Relaxed structures from a DFT study of interstitial H near the interface of SiO2 on Si0.75Ge0.25(001) strained to Si

They can include metastable forms and reference structures, such as a clean host or a free molecule. Learned potentials proposed many of the starting structures, and made any amorphous part.

A periodic cell (Ge20H7O69Si113, net moment 1 μB), relaxed in HSE06:
209
Lattice="10.8886 0 0 0 10.8886 0 0.5327 0.1803 30.2467" pbc="T T T"
O 8.328 2.769 0.235
O 2.822 8.22 0.159
Si 4.413 4.14 0.634
Si 1.659 7.126 0.582
Si 3.942 9.34 0.634
Si 1.294 1.292 0.719
Si 7.263 1.616 0.741
Si 9.453 3.811 0.845
Si 7.471 7.404 0.776
Si 9.159 9.134 0.753
Si 2.799 5.431 1.818
Si 5.586 8.222 1.934
Si 2.83 0.05 1.982
Si 8.332 5.549 1.98
Si 0.106 8.223 1.967
Si 8.299 0.012 2.065
Si 5.694 2.796 2.052
Si 0.05 2.618 2.179
Si 4.176 6.794 3.217
Si 4.223 1.429 3.319
Si 1.512 4.084 3.309
Si 1.474 9.567 3.349
Si 7.015 4.172 3.401
Si 9.715 6.822 3.374
Si 6.854 9.607 3.359
Si 9.613 1.295 3.521
Si 2.875 8.183 4.645
Si 8.335 8.283 4.627
Si 2.89 2.778 4.704
Ge 5.474 5.445 4.679
Ge 5.511 0.041 4.778
Si 8.313 2.768 4.781
Ge 0.153 5.42 4.756
Ge 0.132 10.837 4.842
Ge 6.698 7.131 5.878
Ge 1.556 6.834 6.126
Si 4.137 9.532 6.125
Ge 1.549 1.4 6.151
Ge 6.944 1.41 6.174
Si 9.736 4.001 6.165
Si 4.203 4.085 6.164
Si 9.623 9.486 6.194
H 7.637 6.103 6.832
Si 5.562 2.753 7.544
Si 2.882 5.444 7.542
Si 11.019 8.149 7.52
Si 5.49 8.267 7.543
Si 2.853 10.879 7.526
Si 8.309 10.888 7.545
Si 0.164 2.704 7.565
Si 8.555 5.177 7.754
Si 4.205 1.374 8.867
Si 9.658 1.363 8.918
Si 1.538 4.062 8.897
Si 4.221 6.821 8.904
Si 9.73 6.792 8.934
Si 1.498 9.502 8.879
Si 6.942 9.534 8.893
Si 6.959 4.005 8.961
Si 8.311 8.148 10.213
Si 2.908 2.73 10.265
Si 8.322 2.699 10.331
Ge 5.595 5.432 10.286
Ge 11.06 5.393 10.309
Si 2.87 8.191 10.271
Ge 11.014 10.843 10.287
Ge 5.548 10.905 10.271
Si 9.618 9.453 11.638
Ge 1.554 1.358 11.67
Ge 6.915 1.379 11.739
Si 9.677 4.05 11.709
Si 4.245 4.053 11.69
Ge 1.564 6.783 11.703
Ge 6.998 6.819 11.696
Si 4.183 9.558 11.675
Si 11.061 2.704 13.042
Si 10.959 8.094 13.007
Si 5.571 8.225 12.988
Si 8.252 10.782 12.999
Si 2.955 5.412 13.08
Si 8.355 5.416 13.094
Si 2.878 10.892 13.128
Si 5.553 2.769 13.164
Si 9.633 1.271 14.241
Si 1.44 9.425 14.314
Si 1.578 4.04 14.398
Si 4.297 6.875 14.374
Si 6.894 9.5 14.429
Si 6.993 4.124 14.497
Si 9.662 6.791 14.49
Si 4.197 1.408 14.556
Si 10.914 10.741 15.584
Si 8.394 2.635 15.677
Si 2.826 8.146 15.693
Ge 11.112 5.401 15.793
Ge 5.795 5.733 15.844
Si 8.276 8.193 15.803
Si 3.035 2.959 15.941
Ge 5.597 10.904 15.892
O 1.078 0.864 16.325
Si 10.089 3.611 16.951
Si 7.318 1.155 17.133
Si 4.222 4.59 17.071
Si 1.83 6.561 17.109
Si 3.977 9.602 17.084
Si 9.424 9.74 17.074
Si 0.818 2.005 17.442
O 2.324 2.617 17.435
Ge 6.952 7.167 17.513
O 3.042 5.593 17.633
O 8.383 10.895 17.627
H 3.045 10.527 17.783
O 5.04 3.974 18.335
H 9.641 3.995 18.301
O 6.826 2.017 18.426
O 1.111 7.201 18.419
O 10.005 8.949 18.387
Si 5.349 8.566 18.615
O 11.203 1.248 18.778
Si 6.336 3.402 19.099
O 7.562 4.47 19.159
O 9.606 6.416 19.198
Si 10.646 7.67 19.154
Si 8.029 6.02 19.39
O 5.935 9.86 19.457
O 4.759 7.544 19.763
Si 10.926 1.263 20.363
O 5.85 3.101 20.592
O 11.06 8.161 20.636
O 9.339 1.204 20.732
O 0.675 2.626 20.913
O 4.65 0.795 21.018
O 7.767 6.326 20.974
Si 5.645 10.418 20.953
O 0.707 10.799 20.965
O 3.264 2.982 21.235
Si 4.575 7.682 21.37
Si 4.719 2.351 21.457
O 1.604 4.981 21.645
Si 10.94 9.457 21.592
O 7.046 10.904 21.563
O 3.054 7.279 21.727
Si 8.6 0.263 21.836
Si 1.794 3.363 21.8
O 4.943 9.209 21.78
O 9.359 9.725 21.836
O 5.542 6.692 22.189
Si 7.033 6.124 22.409
Si 2.338 6.094 22.559
O 6.99 4.569 22.87
O 5.216 2.544 22.986
O 0.781 9.179 22.995
O 8.743 0.955 23.28
O 1.546 2.835 23.302
O 3.478 5.274 23.359
O 7.722 6.977 23.6
O 1.342 6.719 23.656
Si 6.207 3.512 23.824
H 1.986 3.253 24.046
Si 0.666 8.088 24.174
O 10.025 7.772 24.492
Si 8.097 1.221 24.725
O 7.213 2.572 24.661
O 5.338 4.361 24.893
Si 3.928 5.134 24.891
Si 8.59 7.243 24.938
O 7.193 10.825 25.16
O 1.367 8.653 25.494
O 2.751 4.231 25.552
O 4.067 6.586 25.566
O 9.328 1.468 25.741
O 8.736 5.844 25.753
O 7.957 8.391 25.899
O 5.445 8.849 25.958
H 2.834 10.629 26.079
Si 6.886 9.58 26.158
O 0.759 2.72 26.395
Si 2.146 9.466 26.65
Si 4.546 7.684 26.654
Si 10.157 2.261 26.868
Si 2.031 3.601 26.852
O 9.357 3.634 27.214
Si 8.969 5.212 27.223
O 3.246 8.425 27.27
O 3.111 2.66 27.593
O 5.289 4.183 27.658
O 6.918 10.212 27.656
O 1.618 4.819 27.816
O 5.396 6.862 27.771
O 1.091 9.985 27.763
O 10.174 6.051 27.936
O 5.359 1.477 27.97
O 10.348 1.209 28.09
O 7.598 5.389 28.051
Si 4.568 2.853 28.256
Si 6.02 5.475 28.332
Si 6.153 0.273 28.721
Si 0.579 5.573 28.789
Si 11.033 10.796 28.79
O 9.937 9.776 29.421
O 1.379 6.786 29.492
H 7.738 7.329 29.589
O 5.113 10.243 29.555
O 7.22 0.996 29.687
O 4.432 3.148 29.842
O 10.937 4.516 29.878
O 5.771 5.394 29.937
H 2.385 2.433 30.014
O 0.985 0.384 30.079

A periodic cell (Ge40H13O138Si226, charge +1), relaxed in HSE06:
417
Lattice="10.8886 10.8886 0 -10.8886 10.8886 0 0.5327 0.1803 30.2467" pbc="T T T"
O -8.064 8.198 0.172
O 2.816 8.205 0.162
O -2.559 2.732 0.253
O -2.558 13.603 0.271
Si 1.651 7.112 0.581
Si -6.943 9.319 0.638
Si 3.935 9.328 0.626
Si -6.477 15.016 0.628
Si 4.414 15.015 0.63
Si 1.67 17.989 0.601
Si -1.738 9.113 0.747
Si -9.601 12.16 0.71
Si 1.285 12.164 0.709
Si 7.257 12.472 0.748
Si -1.73 20.002 0.748
Si -1.439 3.792 0.842
Si -3.427 7.378 0.774
Si -3.636 12.456 0.765
Si -1.438 14.667 0.844
Si -3.426 18.271 0.771
Si 2.799 5.419 1.818
Si -5.299 8.204 1.949
Si 5.583 8.21 1.931
Si 2.831 16.313 1.853
Si -2.564 5.527 1.983
Si 0.094 8.207 1.966
Si -8.062 10.922 1.978
Si 2.823 10.925 1.976
Si 5.686 13.661 2.046
Si -2.566 16.413 1.973
Si 0.105 19.095 1.97
Si -2.593 10.852 2.097
Si 8.309 10.874 2.075
Si -5.208 13.658 2.052
Si 0.06 2.611 2.172
Si 0.061 13.5 2.179
Si 4.161 6.796 3.211
Si 1.512 4.073 3.309
Si -6.676 6.781 3.262
Si -9.409 9.549 3.348
Si 1.465 9.557 3.339
Si -6.673 12.294 3.323
Si 4.213 12.303 3.312
Si 1.518 14.96 3.311
Si -3.889 4.15 3.395
Si -1.184 6.812 3.376
Si -4.026 9.55 3.406
Si 6.848 9.592 3.366
Si -3.882 15.039 3.392
Si -1.177 17.685 3.365
Si -1.272 12.176 3.512
Si 9.621 12.178 3.515
Si -2.543 19.147 4.645
Ge 0.147 5.411 4.749
Ge 5.459 5.424 4.665
Si -8.007 8.173 4.659
Si -2.586 8.187 4.713
Si 2.857 8.175 4.653
Si -8.01 13.648 4.711
Si 2.883 13.652 4.713
Ge 5.542 16.341 4.742
Si -2.574 2.761 4.777
Ge 0.121 10.825 4.835
Ge -5.375 10.912 4.78
Ge 5.513 10.931 4.778
Si -2.584 13.638 4.785
Ge 0.165 16.307 4.757
Ge 0.135 21.718 4.832
Ge 6.684 7.107 5.883
Ge -3.939 6.839 6.147
Ge 1.532 6.83 6.128
Si -6.723 9.504 6.137
Si 4.135 9.531 6.117
Ge 1.534 12.27 6.141
Ge 1.556 17.718 6.134
Si -1.219 4.063 6.17
Si -1.272 9.477 6.187
Ge -9.366 12.286 6.155
Ge -3.954 12.283 6.179
Ge 6.933 12.306 6.174
Si -1.155 14.888 6.153
Si -6.701 14.969 6.163
Si 4.202 14.971 6.151
Si -1.265 20.384 6.196
H -3.335 16.855 6.742
Si -2.576 5.427 7.518
Si 2.864 5.444 7.542
Si -5.341 8.197 7.528
Si 0.116 8.153 7.53
Si -8.034 10.871 7.529
Si 2.845 10.876 7.54
Si 8.299 10.898 7.544
Si -5.334 13.639 7.542
Si 5.552 13.652 7.55
Si 2.886 16.33 7.547
Si 0.132 19.047 7.519
Si 0.126 2.731 7.556
Si 5.487 8.259 7.572
Si -2.587 10.875 7.551
Si 0.162 13.581 7.576
Si -2.373 16.107 7.723
Si 1.516 4.065 8.895
Si -1.236 6.791 8.877
Si 4.196 6.817 8.913
Si -3.966 9.528 8.896
Si 1.487 9.501 8.883
Si 6.936 9.55 8.9
Si -1.243 12.243 8.921
Si -6.702 12.271 8.868
Si 4.192 12.273 8.866
Si 9.641 12.267 8.915
Si 1.535 14.95 8.896
Si 6.959 14.971 8.894
Si -1.188 17.712 8.924
Si 4.211 17.723 8.909
Si 1.488 20.403 8.884
Si -3.947 14.902 8.961
Si -2.591 8.155 10.223
Si -2.6 19.049 10.236
Ge 0.12 5.409 10.27
Si 2.85 8.194 10.285
Ge 0.12 10.847 10.296
Ge -5.357 10.911 10.267
Ge 5.531 10.918 10.275
Si -8.004 13.624 10.271
Si -2.573 13.588 10.338
Si 2.893 13.619 10.279
Si 8.299 13.635 10.296
Ge -5.303 16.333 10.297
Ge 0.148 16.282 10.295
Ge 5.584 16.329 10.285
Si 2.852 19.085 10.278
Ge 0.113 21.751 10.285
Si -1.285 9.465 11.641
Si 9.606 9.478 11.64
Si -1.23 4.066 11.697
Ge -3.909 6.827 11.699
Ge 1.515 6.786 11.686
Si -6.723 9.569 11.674
Si 4.168 9.568 11.676
Ge -9.352 12.254 11.677
Ge -4.002 12.278 11.736
Ge 1.539 12.251 11.679
Ge 6.895 12.308 11.714
Si -1.226 14.947 11.71
Si -6.665 14.951 11.686
Si 4.231 14.956 11.686
Ge -3.909 17.716 11.713
Ge 1.53 17.683 11.698
Si 0.149 2.717 13.038
Si 0.049 8.107 13.016
Si -5.338 8.235 12.991
Si 5.548 8.238 12.998
Si -2.652 10.799 12.999
Si 8.232 10.817 12.986
Si 0.156 13.599 13.047
Si 0.047 18.999 13.014
Si -2.551 5.425 13.094
Si 2.92 5.42 13.07
Si -8.027 10.899 13.131
Si 2.863 10.898 13.135
Si -2.548 16.31 13.102
Si 2.928 16.307 13.076
Si -5.358 13.673 13.17
Si 5.533 13.676 13.169
Si -1.274 12.171 14.246
Si 9.615 12.176 14.242
Si 1.427 9.433 14.319
Si 1.427 20.324 14.318
Si 1.557 4.043 14.399
Si 4.265 6.883 14.368
Si -4.011 9.514 14.426
Si 6.881 9.524 14.42
Si 1.561 14.932 14.403
Si 4.269 17.774 14.369
Si -1.246 6.799 14.493
Si -3.912 15.019 14.503
Si 6.979 15.022 14.5
Si -1.245 17.69 14.494
Si -6.714 12.305 14.559
Si 4.178 12.307 14.558
Si 0.013 10.755 15.589
Si 10.901 10.758 15.585
Si 2.81 8.155 15.703
Si -2.509 13.531 15.687
Si 8.379 13.533 15.686
Si 2.81 19.045 15.702
Ge 0.208 5.407 15.795
Ge -5.113 5.749 15.842
Ge 5.774 5.748 15.841
Si -2.629 8.208 15.806
Si 8.259 8.214 15.801
Ge 0.208 16.296 15.796
Si 3.014 2.966 15.946
Ge -5.308 10.913 15.895
Ge 5.581 10.914 15.895
Si 3.017 13.854 15.949
O 1.065 0.894 16.304
O 1.067 11.78 16.308
Si -0.814 3.622 16.96
Si -0.813 14.509 16.961
Si 4.204 4.602 17.074
Si 1.811 6.569 17.111
Si -6.927 9.614 17.091
Si 3.963 9.614 17.091
Si -1.478 9.753 17.081
Si 9.411 9.756 17.079
Si -3.59 12.051 17.137
Si 7.299 12.053 17.136
Si 4.206 15.492 17.075
Si 1.812 17.459 17.111
Si 0.803 2.015 17.446
O 2.31 2.628 17.443
Si 0.805 12.903 17.447
O 2.312 13.516 17.445
Ge -3.954 7.18 17.513
Ge 6.934 7.183 17.509
O 3.023 5.602 17.634
O -2.521 10.906 17.627
O 8.369 10.908 17.627
O 3.024 16.492 17.634
H -7.862 10.545 17.777
H 3.027 10.546 17.774
H -1.262 4.008 18.309
O -5.867 14.87 18.333
H -1.261 14.896 18.309
O 5.023 14.873 18.335
O 1.092 7.213 18.418
O -0.899 8.96 18.391
O -4.082 12.914 18.427
O 6.806 12.915 18.426
O 1.093 18.102 18.417
O -0.899 19.849 18.388
Si -5.554 8.575 18.622
Si 5.335 8.575 18.622
O 0.3 1.241 18.77
O 0.3 12.13 18.772
Si -4.571 14.301 19.1
Si 6.319 14.301 19.101
O -3.345 15.37 19.147
O -3.343 4.479 19.151
O -1.3 6.427 19.194
Si -0.259 7.68 19.158
O -1.3 17.316 19.192
Si -0.259 18.569 19.156
Si -2.875 6.027 19.39
Si -2.876 16.917 19.387
O -4.964 9.869 19.458
O 5.925 9.87 19.458
O 4.756 7.549 19.768
O -6.137 7.55 19.767
Si 0.027 1.266 20.359
Si 0.028 12.154 20.361
O 0.159 8.166 20.638
O -5.054 14.003 20.593
O 5.836 14.002 20.594
O 0.158 19.056 20.636
O -1.558 12.097 20.733
O 9.33 12.097 20.731
O 0.667 2.633 20.894
O 0.668 13.521 20.897
O -3.137 6.328 20.973
Si -5.253 10.426 20.957
Si 5.636 10.427 20.957
O -10.191 10.804 20.964
O 0.697 10.803 20.967
O -6.248 11.692 21.016
O 4.641 11.692 21.017
O -3.138 17.216 20.972
O -7.637 13.877 21.239
O 3.253 13.877 21.241
Si -6.322 7.688 21.376
Si 4.569 7.688 21.376
Si -6.182 13.247 21.459
Si 4.708 13.247 21.46
O 1.592 4.988 21.641
Si 0.041 9.462 21.597
O -3.851 10.912 21.564
O 7.038 10.912 21.564
O 1.592 15.876 21.643
Si 0.042 20.352 21.595
O 3.049 7.282 21.728
O 3.046 18.171 21.729
Si 1.779 3.369 21.794
O -5.955 9.217 21.782
O 4.934 9.217 21.782
O -1.539 9.73 21.84
O 9.351 9.731 21.84
Si -2.297 11.157 21.839
Si 8.592 11.158 21.838
Si 1.78 14.258 21.796
O -5.355 6.699 22.196
O 5.537 6.702 22.2
Si -3.865 6.126 22.411
Si -3.863 17.014 22.411
Si 2.331 6.096 22.558
Si 2.33 16.985 22.559
O -3.909 4.571 22.874
O -3.909 15.459 22.873
O 0.772 9.182 22.998
O -5.682 13.434 22.987
O 5.209 13.432 22.988
O 0.776 20.072 22.995
O 1.517 2.839 23.292
O -2.155 11.847 23.283
O 8.734 11.849 23.281
O 1.519 13.727 23.294
O 3.47 5.272 23.355
O 3.47 16.162 23.357
O -3.167 6.976 23.598
O -3.16 17.861 23.598
O 1.34 6.722 23.659
O 1.337 17.611 23.659
Si -4.691 14.4 23.826
Si 6.199 14.4 23.828
H 1.962 3.248 24.038
H 1.963 14.138 24.04
Si 0.662 8.09 24.177
Si 0.665 18.982 24.176
O -0.865 7.768 24.501
O -0.863 18.668 24.503
Si -2.803 12.108 24.728
Si 8.086 12.107 24.727
O -3.687 13.459 24.666
O 7.203 13.459 24.667
Si 3.916 5.129 24.888
Si -2.302 7.238 24.938
O -5.561 15.248 24.896
O 5.328 15.248 24.897
Si 3.918 16.019 24.889
Si -2.297 18.13 24.938
O -3.706 10.82 25.162
O 7.181 10.819 25.157
O 2.739 4.223 25.547
O 1.365 8.657 25.497
O 2.74 15.114 25.549
O 1.372 19.549 25.493
O 4.052 6.577 25.571
O 4.055 17.467 25.572
O 9.315 12.344 25.748
O -1.575 12.351 25.749
O -2.16 5.836 25.751
O -2.147 16.731 25.756
O -2.937 8.384 25.899
O 7.949 8.384 25.898
O -5.451 8.84 25.96
O 5.436 8.838 25.959
H -8.05 10.631 26.1
H 2.832 10.628 26.097
Si -4.009 9.571 26.155
Si 6.877 9.572 26.152
O 0.756 2.701 26.397
O 0.754 13.593 26.393
Si -6.349 7.675 26.657
Si 4.537 7.673 26.656
Si -8.741 9.463 26.656
Si 2.143 9.461 26.657
Si 2.028 3.584 26.846
Si 2.027 14.474 26.846
Si -0.738 2.249 26.868
Si -0.738 13.142 26.868
O -1.532 3.626 27.215
Si -1.922 5.203 27.219
O -1.529 14.52 27.219
Si -1.915 16.098 27.225
O -7.646 8.417 27.279
O 3.241 8.417 27.278
O -7.774 13.536 27.581
O 3.111 13.533 27.58
O -3.974 10.199 27.657
O 6.911 10.202 27.652
O -5.59 15.054 27.662
O 5.289 15.062 27.66
O 1.615 4.796 27.82
O 5.388 6.848 27.774
O -5.497 6.853 27.774
O 1.088 9.975 27.777
O 1.615 15.684 27.822
O 1.091 20.863 27.775
O -0.716 6.042 27.931
O -0.71 16.934 27.944
O -5.529 12.352 27.989
O 5.361 12.361 27.984
O -3.29 5.38 28.053
O -0.545 12.091 28.095
O 10.343 12.086 28.096
O -3.287 16.276 28.054
Si -6.323 13.73 28.254
Si 4.561 13.736 28.253
Si -4.867 16.353 28.329
Si 6.02 16.355 28.33
Si -4.738 11.14 28.726
Si 6.149 11.147 28.719
Si 0.574 5.554 28.784
Si 0.13 10.785 28.791
Si 11.022 10.782 28.791
Si 0.578 16.436 28.793
O -0.969 9.764 29.42
O 9.926 9.755 29.419
O 1.377 6.763 29.496
O 5.105 10.227 29.549
O 1.39 17.629 29.522
H -3.174 7.313 29.59
O -5.778 10.216 29.558
H -3.166 18.202 29.586
O -3.672 11.846 29.707
O 7.22 11.85 29.697
O -6.476 14.034 29.84
O 4.405 14.039 29.839
O 0.034 4.5 29.872
O 0.027 15.373 29.868
O -5.113 16.268 29.938
O 5.773 16.269 29.938
H 2.379 2.392 29.987
H 2.372 13.291 29.989
O -9.935 11.249 30.1
O 0.954 11.253 30.098
